Relaxed structures: R3c BiFeO3(11-20) on Pnma Sb2Se3(100)

2 cells of BiFeO3(11-20) on 2 of Sb2Se3(100), with [2-201] along [010]; the film is strained by +4.2% and +1.3% in the plane and −0.8% along its normal. The learned potential PET-MAD placed the film on the substrate, for up to three pairs of terminations. DFT then relaxed up to 6 Å on each side of the interface, with the rest of the substrate held and the rest of the film rigid, and the same atoms of each slab alone.

The strained slab of R3c BiFeO3(11-20) alone (28 Bi, 28 Fe and 84 O atoms), relaxed in r2SCAN+rVV10:
140
Lattice="7.983 0 0 0 11.6356 0 0 0 32" pbc="T T F"
O 4.883 0.092 6.571
O 4.878 5.911 6.573
O 5.029 3.257 6.689
O 5.032 9.075 6.69
O 2.224 0.85 6.84
O 2.213 6.66 6.832
Bi 3.124 4.808 7.303
Bi 3.129 10.628 7.302
Fe 5.174 1.675 7.584
Bi 6.354 4.649 7.588
Fe 5.173 7.493 7.585
Bi 6.358 10.466 7.59
O 7.008 1.249 7.911
O 7.006 7.066 7.912
Fe 0.898 1.195 8.032
Fe 0.896 7.012 8.031
O 4.685 5.021 8.934
O 4.686 10.84 8.934
O 1.47 2.642 9.057
O 1.47 8.459 9.056
O 1.311 5.549 9.19
O 1.308 11.368 9.191
O 4.771 2.161 9.379
O 4.77 7.979 9.379
O 6.968 3.682 10.077
O 6.969 9.499 10.076
Fe 0.931 4.074 10.349
Fe 0.932 9.892 10.349
Bi 2.715 1.494 10.548
Bi 6.715 1.52 10.54
Fe 4.866 3.947 10.53
Bi 2.715 7.312 10.548
Bi 6.715 7.337 10.541
Fe 4.867 9.765 10.53
O 2.982 3.672 10.944
O 2.983 9.491 10.944
O 0.788 2.089 11.623
O 0.787 7.907 11.623
O 5.341 5.358 11.756
O 5.341 11.176 11.756
O 5.35 2.458 11.982
O 5.35 8.276 11.982
O 0.884 5.013 12.086
O 0.884 10.831 12.086
O 2.988 0.686 12.9
O 2.988 6.504 12.9
Fe 0.888 1.004 13.225
Fe 4.879 1.003 13.239
Bi 2.672 4.288 13.241
Bi 6.663 4.289 13.222
Fe 0.888 6.822 13.225
Fe 4.879 6.821 13.239
Bi 2.672 10.106 13.241
Bi 6.663 10.107 13.222
O 6.981 0.684 13.563
O 6.981 6.502 13.563
O 4.874 5.011 14.377
O 4.874 10.829 14.377
O 1.313 2.38 14.502
O 1.313 8.198 14.502
O 1.311 5.286 14.716
O 1.311 11.104 14.716
O 4.875 2.104 14.842
O 4.875 7.922 14.842
O 6.979 3.595 15.655
O 6.979 9.413 15.655
Bi 2.672 1.38 15.978
Bi 6.664 1.379 15.997
Fe 0.887 3.912 15.995
Fe 4.88 3.913 15.98
Bi 2.672 7.198 15.978
Bi 6.664 7.197 15.997
Fe 0.887 9.73 15.995
Fe 4.88 9.731 15.98
O 2.989 3.593 16.319
O 2.989 9.411 16.319
O 0.882 2.103 17.133
O 0.882 7.92 17.133
O 5.304 5.289 17.258
O 5.304 11.107 17.258
O 5.303 2.377 17.472
O 5.303 8.195 17.472
O 0.884 5.013 17.597
O 0.884 10.831 17.597
O 2.988 0.686 18.411
O 2.988 6.504 18.411
Fe 0.888 1.004 18.736
Bi 6.663 4.289 18.733
Fe 0.888 6.822 18.736
Bi 6.663 10.107 18.733
Fe 4.879 1.003 18.751
Bi 2.672 4.288 18.753
Fe 4.879 6.821 18.751
Bi 2.672 10.106 18.753
O 6.981 0.684 19.075
O 6.981 6.502 19.075
O 4.874 5.011 19.888
O 4.874 10.829 19.888
O 1.313 2.38 20.014
O 1.313 8.198 20.014
O 1.378 5.307 20.23
O 1.378 11.125 20.23
O 4.865 2.112 20.318
O 4.865 7.93 20.318
O 6.95 3.658 21.029
O 6.95 9.476 21.029
Bi 6.711 1.392 21.409
Bi 2.756 1.464 21.428
Fe 0.804 3.904 21.433
Bi 6.711 7.21 21.409
Bi 2.756 7.282 21.428
Fe 0.804 9.722 21.433
Fe 5.027 4.049 21.621
Fe 5.027 9.867 21.621
O 3.121 3.682 21.984
O 3.121 9.5 21.984
O 0.833 2.227 22.598
O 5.331 5.604 22.65
O 0.833 8.045 22.598
O 5.331 11.422 22.65
O 5.558 2.591 22.91
O 5.558 8.409 22.91
O 0.779 5.01 22.991
O 0.779 10.828 22.991
O 3.126 1.189 23.901
Fe 4.976 1.159 23.896
O 3.126 7.007 23.901
Fe 4.976 6.977 23.896
Bi 2.495 4.603 24.217
Bi 2.495 10.421 24.217
Fe 1.315 1.693 24.346
Fe 1.315 7.511 24.346
Bi 7.262 4.826 24.703
Bi 7.262 10.644 24.703
O 1.048 0.082 25.293
O 5.997 0.604 25.338
O 1.227 3.22 25.267
O 1.048 5.9 25.293
O 5.997 6.421 25.338
O 1.227 9.038 25.267
